Relaxed point defects in Y12Co6Ge (Im-3)

Each is one defect in a periodic cell, named by the atoms that it adds and removes. Nearby atoms may have rearranged, and its site needn't be the most stable one. Unless it was free, the lattice is the bulk crystal's, which may come from another functional.

Ni in place of one Co atom (Co17Ge3NiY36, net moment 2.8 μB), relaxed in r2SCAN:
57
Lattice="0 0 -9.6593 0 9.6593 0 14.4889 -14.4889 24.1482" pbc="T T T"
Co 0.001 4.832 -8.579
Ni 1.198 0.003 -4.826
Y 1.921 4.832 -2.969
Y 2.904 0.003 -1.863
Co 0.001 4.832 -1.078
Co 4.83 -1.076 0.001
Co 4.83 1.082 0.001
Y 1.861 2.897 0.002
Co 3.75 4.832 0.002
Y 1.861 6.767 0.002
Y 4.835 -2.967 1.932
Y 2.904 0.003 1.866
Y 6.765 0.003 1.861
Y 4.834 2.973 1.933
Y 1.921 4.832 2.972
Co 4.836 0.003 3.752
Y 2.998 -1.946 4.831
Y 6.702 -1.927 4.831
Co 8.589 0.003 4.831
Y 6.702 1.932 4.831
Y 2.998 1.951 4.831
Ge 4.825 4.833 4.831
Co 4.836 0.003 5.91
Y 7.731 -4.827 6.695
Y 9.663 -7.795 6.767
Y 9.663 -1.859 6.766
Y 4.835 -2.967 7.73
Y 4.834 2.973 7.73
Y 6.765 0.003 7.801
Co 9.658 -4.828 8.58
Ge 9.658 -9.657 9.661
Y 7.802 -6.757 9.661
Y 11.531 -6.746 9.661
Co 5.908 -4.827 9.661
Y 7.802 -2.897 9.661
Y 11.531 -2.909 9.661
Co 9.658 -4.828 10.741
Y 12.548 -9.657 11.525
Y 9.663 -7.795 12.555
Y 7.731 -4.827 12.627
Y 11.591 -4.828 12.64
Y 9.663 -1.859 12.555
Ge 14.487 -14.487 14.491
Y 12.625 -11.585 14.491
Co 10.742 -9.657 14.491
Y 12.626 -7.73 14.491
Co 9.655 -5.907 14.49
Co 9.654 -3.747 14.49
Y 11.591 -4.828 16.342
Y 14.482 -12.614 17.382
Y 14.482 -6.7 17.383
Y 12.548 -9.657 17.456
Co 14.465 -10.739 19.32
Co 14.466 -8.574 19.32
Co 13.477 -4.828 19.32
Y 14.482 -12.613 21.258
Y 14.482 -6.701 21.257
